Relaxed structures from a DFT study of Al(CH3)3 adsorbed on Al-terminated Al3Ti(110)

They can include metastable forms and reference structures, such as a clean host or a free molecule. Learned potentials proposed many of the starting structures, and made any amorphous part.

A slab (Al67C3H9Ti18), relaxed in rev-vdW-DF2 with the first 48 atoms held:
97
Lattice="10.842 0 0 -2.7105 12.9145 0 0 0 25" pbc="T T F"
Al 1.355 2.152 6
Al 4.066 2.152 6
Al 6.776 2.152 6
Al 9.487 2.152 6
Al -1.355 6.457 6
Al 1.355 6.457 6
Al 4.066 6.457 6
Al 6.776 6.457 6
Al -1.355 10.762 6
Al 1.355 10.762 6
Al 4.066 10.762 6
Al 6.776 10.762 6
Al 0 0 7.355
Ti 2.711 0 7.355
Al 5.421 0 7.355
Ti 8.132 0 7.355
Ti 0 4.305 7.355
Al 2.71 4.305 7.355
Ti 5.421 4.305 7.355
Al 8.132 4.305 7.355
Al 0 8.61 7.355
Ti 2.711 8.61 7.355
Al 5.421 8.61 7.355
Ti 8.131 8.61 7.355
Al 1.355 2.152 8.71
Al 4.066 2.152 8.71
Al 6.776 2.152 8.71
Al 9.487 2.152 8.71
Al -1.355 6.457 8.71
Al 1.355 6.457 8.71
Al 4.066 6.457 8.71
Al 6.776 6.457 8.71
Al -1.355 10.762 8.71
Al 1.355 10.762 8.71
Al 4.066 10.762 8.71
Al 6.776 10.762 8.71
Ti 0 0 10.066
Al 2.711 0 10.066
Ti 5.421 0 10.066
Al 8.132 0 10.066
Al 0 4.305 10.066
Ti 2.71 4.305 10.066
Al 5.421 4.305 10.066
Ti 8.132 4.305 10.066
Ti 0 8.61 10.066
Al 2.711 8.61 10.066
Ti 5.421 8.61 10.066
Al 8.131 8.61 10.066
Al 1.359 2.156 11.406
Al 4.069 2.151 11.366
Al 9.488 2.151 11.369
Al 9.477 6.448 11.403
Al 1.346 6.46 11.408
Al 4.057 6.459 11.405
Al 6.767 6.462 11.402
Al -1.351 10.758 11.404
Al 1.359 10.764 11.367
Al 6.778 10.762 11.366
Al 6.785 2.154 11.498
Al 4.075 10.758 11.5
Ti 2.723 -0.001 12.772
Ti 8.182 0 12.784
Ti 0.001 4.311 12.771
Ti 5.398 4.315 12.761
Ti 2.686 8.608 12.76
Ti 8.132 8.596 12.772
Al 0.049 0.001 12.908
Al 5.455 -0.001 13.007
Al 2.7 4.332 12.961
Al 8.108 4.274 12.953
Al -0.011 8.589 12.955
Al 5.399 8.632 12.957
Al 4.043 2.165 13.986
Al 9.558 2.216 13.969
Al 6.845 10.696 13.965
Al 1.332 10.753 13.988
Al 1.376 2.157 14.061
Al 6.761 6.434 14.057
Al 1.351 6.465 14.066
Al 4.058 6.474 14.063
Al 9.477 6.454 14.057
Al -1.336 10.759 14.058
Al 6.764 2.196 14.363
Al 4.054 10.714 14.366
Al 5.907 12.913 15.317
C 6.727 2.436 16.369
C 4.023 10.475 16.372
H 6.139 3.347 16.565
H 3.432 9.566 16.569
H 7.715 2.571 16.836
H 5.012 10.335 16.835
H 6.22 1.599 16.88
H 3.522 11.313 16.886
C 6.424 12.912 17.216
H 9.739 0.884 17.46
H 7.015 12.017 17.463
H 8.243 0.004 17.862

A slab (Al67C3H9Ti18), relaxed in rev-vdW-DF2 with the first 48 atoms held:
97
Lattice="10.842 0 0 -2.7105 12.9145 0 0 0 25" pbc="T T F"
Al 1.355 2.152 6
Al 4.066 2.152 6
Al 6.776 2.152 6
Al 9.487 2.152 6
Al -1.355 6.457 6
Al 1.355 6.457 6
Al 4.066 6.457 6
Al 6.776 6.457 6
Al -1.355 10.762 6
Al 1.355 10.762 6
Al 4.066 10.762 6
Al 6.776 10.762 6
Al 0 0 7.355
Ti 2.711 0 7.355
Al 5.421 0 7.355
Ti 8.132 0 7.355
Ti 0 4.305 7.355
Al 2.71 4.305 7.355
Ti 5.421 4.305 7.355
Al 8.132 4.305 7.355
Al 0 8.61 7.355
Ti 2.711 8.61 7.355
Al 5.421 8.61 7.355
Ti 8.131 8.61 7.355
Al 1.355 2.152 8.71
Al 4.066 2.152 8.71
Al 6.776 2.152 8.71
Al 9.487 2.152 8.71
Al -1.355 6.457 8.71
Al 1.355 6.457 8.71
Al 4.066 6.457 8.71
Al 6.776 6.457 8.71
Al -1.355 10.762 8.71
Al 1.355 10.762 8.71
Al 4.066 10.762 8.71
Al 6.776 10.762 8.71
Ti 0 0 10.066
Al 2.711 0 10.066
Ti 5.421 0 10.066
Al 8.132 0 10.066
Al 0 4.305 10.066
Ti 2.71 4.305 10.066
Al 5.421 4.305 10.066
Ti 8.132 4.305 10.066
Ti 0 8.61 10.066
Al 2.711 8.61 10.066
Ti 5.421 8.61 10.066
Al 8.131 8.61 10.066
Al 1.355 2.153 11.393
Al 4.064 2.151 11.409
Al 6.777 2.152 11.411
Al 9.487 2.154 11.399
Al 1.356 6.448 11.424
Al 9.486 6.447 11.423
Al 4.069 6.46 11.367
Al 6.775 6.46 11.364
Al -1.356 10.759 11.41
Al 1.356 10.758 11.409
Al 4.063 10.768 11.409
Al 6.779 10.768 11.408
Ti 8.131 0.005 12.79
Ti 0.001 4.319 12.801
Ti 5.42 4.305 12.765
Ti 2.721 8.603 12.765
Ti 8.123 8.601 12.77
Ti 0.001 12.909 12.788
Al 2.717 4.329 12.949
Al 8.124 4.324 12.935
Al 5.422 8.648 12.936
Al 0.001 0.002 12.98
Al -0.001 8.532 13.015
Al 2.71 12.909 12.972
Al 1.364 2.17 14.022
Al 9.481 2.177 14.031
Al 4.104 6.473 13.981
Al 6.738 6.473 13.975
Al 4.067 2.153 14.062
Al 6.776 2.157 14.064
Al -1.356 10.742 14.06
Al 1.356 10.741 14.057
Al 4.062 10.755 14.065
Al 6.784 10.755 14.065
Al 9.417 6.448 14.186
Al 1.425 6.476 14.188
Al 0.021 4.812 15.628
H 1.803 7.383 16.336
H 8.238 5.673 16.435
C 9.22 6.166 16.355
C 1.569 6.304 16.353
H 9.062 7.255 16.44
H 2.506 5.766 16.567
H 1.04 2.889 17.026
H 10.114 2.841 17.124
C 0.14 3.521 17.123
H 0.928 6.204 17.245
H -1.083 5.913 17.285
H 0.184 4.009 18.112

A slab (Al67C3H9Ti18), relaxed in rev-vdW-DF2 with the first 48 atoms held:
97
Lattice="10.842 0 0 -2.7105 12.9145 0 0 0 25" pbc="T T F"
Al 1.355 2.152 6
Al 4.066 2.152 6
Al 6.776 2.152 6
Al 9.487 2.152 6
Al -1.355 6.457 6
Al 1.355 6.457 6
Al 4.066 6.457 6
Al 6.776 6.457 6
Al -1.355 10.762 6
Al 1.355 10.762 6
Al 4.066 10.762 6
Al 6.776 10.762 6
Al 0 0 7.355
Ti 2.711 0 7.355
Al 5.421 0 7.355
Ti 8.132 0 7.355
Ti 0 4.305 7.355
Al 2.71 4.305 7.355
Ti 5.421 4.305 7.355
Al 8.132 4.305 7.355
Al 0 8.61 7.355
Ti 2.711 8.61 7.355
Al 5.421 8.61 7.355
Ti 8.131 8.61 7.355
Al 1.355 2.152 8.71
Al 4.066 2.152 8.71
Al 6.776 2.152 8.71
Al 9.487 2.152 8.71
Al -1.355 6.457 8.71
Al 1.355 6.457 8.71
Al 4.066 6.457 8.71
Al 6.776 6.457 8.71
Al -1.355 10.762 8.71
Al 1.355 10.762 8.71
Al 4.066 10.762 8.71
Al 6.776 10.762 8.71
Ti 0 0 10.066
Al 2.711 0 10.066
Ti 5.421 0 10.066
Al 8.132 0 10.066
Al 0 4.305 10.066
Ti 2.71 4.305 10.066
Al 5.421 4.305 10.066
Ti 8.132 4.305 10.066
Ti 0 8.61 10.066
Al 2.711 8.61 10.066
Ti 5.421 8.61 10.066
Al 8.131 8.61 10.066
Al 4.066 2.15 11.41
Al 6.777 2.148 11.409
Al 1.358 2.159 11.408
Al 9.484 2.158 11.409
Al -1.354 6.457 11.411
Al 1.356 6.458 11.397
Al 4.065 6.458 11.395
Al 6.775 6.456 11.409
Al -1.358 10.765 11.365
Al 1.354 10.752 11.423
Al 4.066 10.752 11.424
Al 6.778 10.764 11.366
Ti -0.001 4.309 12.789
Ti 5.421 4.3 12.789
Ti 2.71 8.624 12.802
Ti 8.131 8.61 12.765
Ti -0.009 12.907 12.767
Ti 5.43 12.905 12.768
Al 0 0.038 12.936
Al -0.007 8.63 12.944
Al 5.428 8.632 12.94
Al 2.711 4.307 12.981
Al 8.13 4.299 12.972
Al 2.711 12.838 13.015
Al 1.347 6.478 14.028
Al 4.072 6.479 14.026
Al -1.393 10.777 13.978
Al 6.814 10.778 13.979
Al 1.362 2.146 14.064
Al 4.064 2.132 14.059
Al 6.776 2.132 14.058
Al 9.482 2.146 14.065
Al -1.357 6.461 14.064
Al 6.776 6.458 14.062
Al 1.286 10.77 14.183
Al 4.135 10.764 14.188
Al 2.701 9.123 15.634
C 4.314 10.52 16.357
C 1.121 10.561 16.355
H 0.908 11.645 16.359
H 4.499 11.607 16.402
H 0.169 10.034 16.522
H 5.283 10.008 16.48
H 1.786 7.163 17.054
H 3.556 7.17 17.096
C 2.667 7.823 17.126
H 3.743 10.323 17.281
H 1.723 10.423 17.269
H 2.642 8.306 18.117

A slab (Al67C3H9Ti18), relaxed in rev-vdW-DF2 with the first 48 atoms held:
97
Lattice="10.842 0 0 -2.7105 12.9145 0 0 0 25" pbc="T T F"
Al 1.355 2.152 6
Al 4.066 2.152 6
Al 6.776 2.152 6
Al 9.487 2.152 6
Al -1.355 6.457 6
Al 1.355 6.457 6
Al 4.066 6.457 6
Al 6.776 6.457 6
Al -1.355 10.762 6
Al 1.355 10.762 6
Al 4.066 10.762 6
Al 6.776 10.762 6
Al 0 0 7.355
Ti 2.711 0 7.355
Al 5.421 0 7.355
Ti 8.132 0 7.355
Ti 0 4.305 7.355
Al 2.71 4.305 7.355
Ti 5.421 4.305 7.355
Al 8.132 4.305 7.355
Al 0 8.61 7.355
Ti 2.711 8.61 7.355
Al 5.421 8.61 7.355
Ti 8.131 8.61 7.355
Al 1.355 2.152 8.71
Al 4.066 2.152 8.71
Al 6.776 2.152 8.71
Al 9.487 2.152 8.71
Al -1.355 6.457 8.71
Al 1.355 6.457 8.71
Al 4.066 6.457 8.71
Al 6.776 6.457 8.71
Al -1.355 10.762 8.71
Al 1.355 10.762 8.71
Al 4.066 10.762 8.71
Al 6.776 10.762 8.71
Ti 0 0 10.066
Al 2.711 0 10.066
Ti 5.421 0 10.066
Al 8.132 0 10.066
Al 0 4.305 10.066
Ti 2.71 4.305 10.066
Al 5.421 4.305 10.066
Ti 8.132 4.305 10.066
Ti 0 8.61 10.066
Al 2.711 8.61 10.066
Ti 5.421 8.61 10.066
Al 8.131 8.61 10.066
Al 1.351 2.145 11.406
Al 4.058 2.154 11.41
Al 6.772 2.156 11.407
Al 9.48 2.153 11.403
Al -1.355 6.456 11.402
Al 1.36 6.452 11.406
Al 4.075 6.46 11.407
Al 6.784 6.457 11.396
Al -1.359 10.759 11.377
Al 1.348 10.761 11.404
Al 4.059 10.762 11.371
Al 6.779 10.767 11.495
Ti 8.105 0.005 12.753
Ti -0.002 4.296 12.786
Ti 5.418 4.309 12.789
Ti 2.715 8.607 12.774
Ti 8.148 8.611 12.793
Ti -0.009 12.906 12.78
Al 0.02 8.592 12.913
Al 5.404 0.016 12.956
Al 2.707 4.3 12.968
Al 8.129 4.305 12.975
Al 5.433 8.657 12.99
Al 8.113 12.861 12.957
Al -1.326 6.441 14.033
Al 6.76 6.466 14.032
Al -1.326 10.719 14.003
Al 4.028 10.771 14.002
Al 1.343 2.14 14.056
Al 4.057 2.149 14.066
Al 6.775 2.146 14.06
Al 9.475 2.124 14.055
Al 1.363 6.459 14.064
Al 4.062 6.462 14.052
Al 1.352 10.754 14.052
Al 6.757 10.825 14.37
Al 8.207 8.528 15.655
H -0.067 8.832 16.327
C 6.772 11.285 16.343
H 5.66 8.155 16.415
H 6.631 12.379 16.378
C 6.67 7.974 16.817
C -1.043 8.785 16.834
H 5.925 10.82 16.869
H 7.691 11.053 16.905
H 6.733 6.906 17.095
H -1.152 9.703 17.438
H -1.011 7.944 17.549
H 6.762 8.544 17.758

A slab (Al67C3H9Ti18), relaxed in rev-vdW-DF2 with the first 48 atoms held:
97
Lattice="10.842 0 0 -2.7105 12.9145 0 0 0 25" pbc="T T F"
Al 1.355 2.152 6
Al 4.066 2.152 6
Al 6.776 2.152 6
Al 9.487 2.152 6
Al -1.355 6.457 6
Al 1.355 6.457 6
Al 4.066 6.457 6
Al 6.776 6.457 6
Al -1.355 10.762 6
Al 1.355 10.762 6
Al 4.066 10.762 6
Al 6.776 10.762 6
Al 0 0 7.355
Ti 2.711 0 7.355
Al 5.421 0 7.355
Ti 8.132 0 7.355
Ti 0 4.305 7.355
Al 2.71 4.305 7.355
Ti 5.421 4.305 7.355
Al 8.132 4.305 7.355
Al 0 8.61 7.355
Ti 2.711 8.61 7.355
Al 5.421 8.61 7.355
Ti 8.131 8.61 7.355
Al 1.355 2.152 8.71
Al 4.066 2.152 8.71
Al 6.776 2.152 8.71
Al 9.487 2.152 8.71
Al -1.355 6.457 8.71
Al 1.355 6.457 8.71
Al 4.066 6.457 8.71
Al 6.776 6.457 8.71
Al -1.355 10.762 8.71
Al 1.355 10.762 8.71
Al 4.066 10.762 8.71
Al 6.776 10.762 8.71
Ti 0 0 10.066
Al 2.711 0 10.066
Ti 5.421 0 10.066
Al 8.132 0 10.066
Al 0 4.305 10.066
Ti 2.71 4.305 10.066
Al 5.421 4.305 10.066
Ti 8.132 4.305 10.066
Ti 0 8.61 10.066
Al 2.711 8.61 10.066
Ti 5.421 8.61 10.066
Al 8.131 8.61 10.066
Al 6.78 2.149 11.376
Al 1.362 2.153 11.373
Al 4.072 2.152 11.403
Al -1.35 6.456 11.403
Al 1.36 6.459 11.408
Al 4.074 6.46 11.408
Al 6.781 6.451 11.406
Al -1.365 10.765 11.405
Al 1.35 10.758 11.407
Al 4.066 10.762 11.404
Al 6.768 10.762 11.393
Al 9.484 2.158 11.493
Ti 8.115 0 12.793
Ti 0.027 4.309 12.754
Ti 5.43 4.297 12.78
Ti 2.711 8.609 12.787
Ti 8.133 8.606 12.79
Ti -0.005 12.913 12.773
Al 2.689 12.895 12.913
Al 10.83 0.05 12.99
Al 2.728 4.32 12.956
Al 8.15 4.252 12.957
Al 0.001 8.601 12.972
Al 5.424 8.614 12.97
Al 4.069 2.143 14.05
Al 6.748 2.107 14.002
Al 1.393 2.163 14.004
Al 4.034 10.748 14.035
Al 6.794 10.771 14.029
Al -1.348 6.431 14.054
Al 1.359 6.449 14.062
Al 6.785 6.449 14.058
Al 4.078 6.452 14.065
Al -1.353 10.764 14.051
Al 1.345 10.764 14.066
Al 9.507 2.221 14.374
Al 5.348 12.831 15.656
H 5.49 0.213 16.334
C 9.484 2.677 16.348
H 9.636 3.769 16.384
H 7.896 12.468 16.412
C 6.468 0.167 16.837
C 6.888 12.273 16.812
H 10.322 2.202 16.881
H 8.558 2.454 16.901
H 6.834 11.201 17.076
H 6.579 1.084 17.442
H 3.731 12.239 17.551
H 6.79 12.831 17.76
